Relaxed surfaces of MnGa2SnN4 (I-42m)

Miller indices refer to the conventional cell with roughly a = 4.7 Å, c = 9.3 Å. A slab's termination, or an adsorbate's site, needn't be the most stable one. Unless it was free, the lattice is the bulk crystal's, which may come from another functional.

A (112) slab (8 Ga, 4 Mn, 16 N and 4 Sn atoms, net moment 2.1 μB), relaxed in r2SCAN with the first 16 atoms held:
32
Lattice="5.7382 0 0 0 6.5611 0 0 0 23.081" pbc="T T F"
Sn 0.113 0 9.832
Ga 2.982 1.64 9.832
Mn 0.112 3.281 9.831
Ga 2.982 4.921 9.832
N 3.878 0 10.441
N 3.864 3.281 10.461
N 1.155 1.628 10.558
N 1.155 4.933 10.558
Mn 3.975 0 12.523
Ga 1.107 1.64 12.523
Sn 3.976 3.281 12.524
Ga 1.107 4.921 12.523
N 2.003 3.281 13.133
N 1.989 0 13.153
N 5.018 1.652 13.25
N 5.018 4.909 13.25
Sn 2.047 3.281 6.652
Mn 2.043 0 7.312
Ga 4.81 1.671 7.389
Ga 4.81 4.891 7.389
N 0.061 3.281 7.63
N 0.008 0 7.657
N 2.982 1.692 7.85
N 2.982 4.87 7.85
Mn 2.057 3.281 15.114
Ga 4.996 1.655 15.242
Ga 4.996 4.906 15.242
Sn 2.015 0 15.271
N 3.037 1.826 15.557
N 0.362 3.281 15.592
N 3.037 4.735 15.557
N 0.038 0 15.784

A (102) slab (28 Ga, 14 Mn, 56 N and 14 Sn atoms), relaxed in r2SCAN:
112
Lattice="9.2784 0 0 0.0008 13.2195 0 0 0 24.3368" pbc="T T F"
Sn 2.201 8.302 6.912
Sn 6.84 8.302 6.912
N 3.469 9.945 7.324
N 8.108 9.945 7.324
N 3.192 0.013 7.355
N 7.832 0.013 7.355
Mn 2.484 1.747 7.433
Mn 7.123 1.747 7.433
N 3.367 3.36 7.365
N 8.006 3.36 7.365
N 3.384 6.621 7.426
N 8.024 6.621 7.426
Ga 2.528 5.009 7.488
Ga 7.167 5.009 7.488
Ga 2.517 11.491 7.559
Ga 7.156 11.491 7.559
Sn 0 0.061 8.839
Sn 4.639 0.061 8.839
Ga 4.628 3.396 8.843
Ga 9.267 3.396 8.843
N 1.088 4.999 8.806
N 5.727 4.999 8.806
Mn 4.633 6.788 8.796
Mn 9.273 6.788 8.796
Ga 4.611 9.891 8.85
Ga 9.25 9.891 8.85
N 1.082 11.545 8.831
N 5.721 11.545 8.831
N 1.187 1.798 8.883
N 5.826 1.798 8.883
N 1.163 8.375 8.926
N 5.802 8.375 8.926
Ga 2.351 1.762 10.542
Ga 6.99 1.762 10.542
N 3.47 3.369 10.46
N 8.11 3.369 10.46
Sn 2.317 5.097 10.512
Sn 6.956 5.097 10.512
N 3.501 6.796 10.538
N 8.14 6.796 10.538
Ga 2.315 8.393 10.466
Ga 6.954 8.393 10.466
N 3.472 9.97 10.481
N 8.112 9.97 10.481
Mn 2.321 11.692 10.543
Mn 6.96 11.692 10.543
N 3.52 0.198 10.593
N 8.159 0.198 10.593
N 1.171 1.724 12.097
N 5.81 1.724 12.097
Ga 0.016 6.779 12.14
Ga 4.655 6.779 12.14
N 1.17 8.349 12.095
N 5.809 8.349 12.095
Ga 0.008 0.13 12.195
Ga 4.647 0.13 12.195
Mn 0.015 3.454 12.163
Mn 4.655 3.454 12.163
N 1.177 5.185 12.232
N 5.816 5.185 12.232
Sn 0.002 10.064 12.173
Sn 4.641 10.064 12.173
N 1.167 11.778 12.248
N 5.807 11.778 12.248
N 3.526 6.707 13.74
N 8.165 6.707 13.74
N 3.496 0.114 13.789
N 8.135 0.114 13.789
Sn 2.318 1.808 13.813
Sn 6.957 1.808 13.813
Ga 2.357 5.141 13.786
Ga 6.996 5.141 13.786
Mn 2.327 8.434 13.795
Mn 6.966 8.434 13.795
N 3.475 3.536 13.868
N 8.114 3.536 13.868
N 3.476 10.156 13.87
N 8.115 10.156 13.87
Ga 2.319 11.739 13.873
Ga 6.958 11.739 13.873
N 1.192 5.101 15.443
N 5.831 5.101 15.443
N 1.178 11.731 15.43
N 5.817 11.731 15.43
N 1.094 1.909 15.527
N 5.733 1.909 15.527
Ga 4.63 3.507 15.487
Ga 9.269 3.507 15.487
Sn 0.007 6.838 15.494
Sn 4.647 6.838 15.494
N 1.092 8.572 15.511
N 5.731 8.572 15.511
Ga 4.621 10.225 15.494
Ga 9.26 10.225 15.494
Mn 0.019 0.133 15.559
Mn 4.658 0.133 15.559
Ga 2.534 1.882 16.847
Ga 7.173 1.882 16.847
Ga 2.524 8.62 16.786
Ga 7.164 8.62 16.786
Mn 2.486 5.149 16.892
Mn 7.125 5.149 16.892
N 3.401 0.28 16.972
N 8.04 0.28 16.972
N 3.365 3.537 16.959
N 8.004 3.537 16.959
N 3.204 6.88 16.98
N 7.843 6.88 16.98
N 3.49 10.158 17.036
N 8.129 10.158 17.036
Sn 2.231 11.812 17.392
Sn 6.87 11.812 17.392

A (110) slab (8 Ga, 4 Mn, 16 N and 4 Sn atoms, net moment 2 μB), relaxed in r2SCAN with the first 16 atoms held:
32
Lattice="5.7382 0 0 1.9879 5.3829 0 0 0 25.7737" pbc="T T F"
Ga 2.869 0 10.432
N 1.042 0.726 10.421
Ga 0.994 2.692 10.432
N 4.905 3.418 10.444
Mn -0.001 0 12.073
N 3.751 0.63 12.073
Sn 3.863 2.692 12.073
N 1.89 3.301 12.073
Ga 2.869 0 13.713
N 1.042 0.726 13.725
Ga 0.994 2.692 13.713
N 4.905 3.418 13.701
Sn 0 0 15.353
N 3.765 0.609 15.353
Mn 3.862 2.691 15.353
N 1.876 3.321 15.353
N 4.959 3.455 7.042
N 1.076 0.749 7.157
Ga 6.547 2.602 7.388
Ga 4.709 5.24 7.388
Mn 3.895 2.714 8.653
N 3.785 0.653 8.805
N 1.924 3.325 8.805
Sn 7.723 5.381 8.759
Ga 6.706 2.76 17.004
Ga 4.912 5.335 17.004
N 1.058 0.737 17.069
N 4.879 3.399 17.068
N 4.067 0.662 18.404
N 2.03 3.585 18.404
Mn 7.637 5.321 18.363
Sn 4.056 2.826 19.018

A (111) slab (28 Ga, 14 Mn, 56 N and 14 Sn atoms), relaxed in r2SCAN with the first 40 atoms held:
112
Lattice="6.5611 0 0 0 19.9427 0 0 0 24.7654" pbc="T T F"
N 0 9.427 10.606
N 3.281 9.419 10.582
N 0 19.39 10.582
N 3.281 19.398 10.606
Sn 0 3.237 11.012
Mn 3.281 3.238 11.012
Mn 0 13.209 11.012
Sn 3.281 13.208 11.012
N 1.628 2.038 11.43
N 4.933 2.038 11.43
N 1.652 12.009 11.43
N 4.909 12.009 11.43
Ga 1.64 6 11.787
Ga 4.921 6 11.787
Ga 1.64 15.971 11.787
Ga 4.921 15.971 11.787
N 0 4.973 12.131
N 3.281 14.944 12.131
N 3.281 4.981 12.155
N 0 14.952 12.155
Sn 0 8.762 12.561
Mn 3.281 8.763 12.561
Mn 0 18.735 12.561
Sn 3.281 18.733 12.561
N 1.628 7.563 12.979
N 4.933 7.563 12.979
N 1.652 17.534 12.979
N 4.909 17.534 12.979
Ga 1.64 1.554 13.335
Ga 4.921 1.554 13.335
Ga 1.64 11.525 13.335
Ga 4.921 11.525 13.335
N 0 0.535 13.703
N 3.281 0.526 13.68
N 0 10.498 13.68
N 3.281 10.506 13.703
Mn 0 4.317 14.11
Sn 3.281 4.316 14.11
Sn 0 14.287 14.11
Mn 3.281 14.288 14.11
Sn 3.281 2.175 7.418
N 0 8.345 7.382
Sn 0 12.146 7.418
N 3.281 18.317 7.382
N 3.281 8.374 7.469
Ga 1.6 9.261 7.46
Ga 4.961 9.261 7.46
N 0 18.346 7.469
Ga 1.68 19.233 7.46
Ga 4.881 19.233 7.46
Mn 0 2.045 8.014
Mn 3.281 12.017 8.014
N 1.681 1.017 8.323
N 4.88 1.017 8.323
N 1.6 10.988 8.323
N 4.961 10.988 8.323
N 0 3.917 8.928
N 3.281 3.868 8.886
Ga 1.676 4.86 8.945
Ga 4.885 4.86 8.945
N 0 13.84 8.886
N 3.281 13.888 8.928
Ga 1.605 14.831 8.945
Ga 4.957 14.831 8.945
Mn 0 7.686 9.328
Mn 3.281 17.658 9.328
Sn 3.281 7.7 9.429
Sn 0 17.671 9.429
N 1.641 6.507 9.86
N 4.92 6.507 9.86
N 1.639 16.479 9.86
N 4.922 16.479 9.86
Ga 1.656 0.494 10.239
Ga 4.905 0.494 10.239
Ga 1.624 10.465 10.239
Ga 4.937 10.465 10.239
N 1.643 3.136 14.417
N 4.918 3.136 14.417
N 1.638 13.107 14.417
N 4.923 13.107 14.417
Ga 1.557 7.123 14.918
Ga 5.004 7.123 14.918
Ga 1.724 17.095 14.918
Ga 4.837 17.095 14.918
N 0 6.06 15.31
N 3.281 6.117 15.3
N 3.281 16.031 15.31
N 0 16.089 15.3
Mn 0 9.906 15.562
Mn 3.281 19.877 15.562
Sn 3.281 9.903 15.724
Sn 0 19.874 15.724
N 1.487 8.879 15.772
N 5.074 8.879 15.772
N 1.793 18.85 15.772
N 4.768 18.85 15.772
N 3.281 1.445 16.432
Ga 1.628 2.565 16.369
Ga 4.933 2.565 16.369
N 0 11.416 16.432
Ga 1.653 12.536 16.369
Ga 4.908 12.536 16.369
N 0 1.674 16.732
N 3.281 11.646 16.732
Mn 3.281 5.132 16.949
Mn 0 15.103 16.949
N 1.787 4.281 17.233
N 4.774 4.281 17.233
N 1.493 14.252 17.233
N 5.068 14.252 17.233
Sn 0 5.59 17.489
Sn 3.281 15.561 17.489
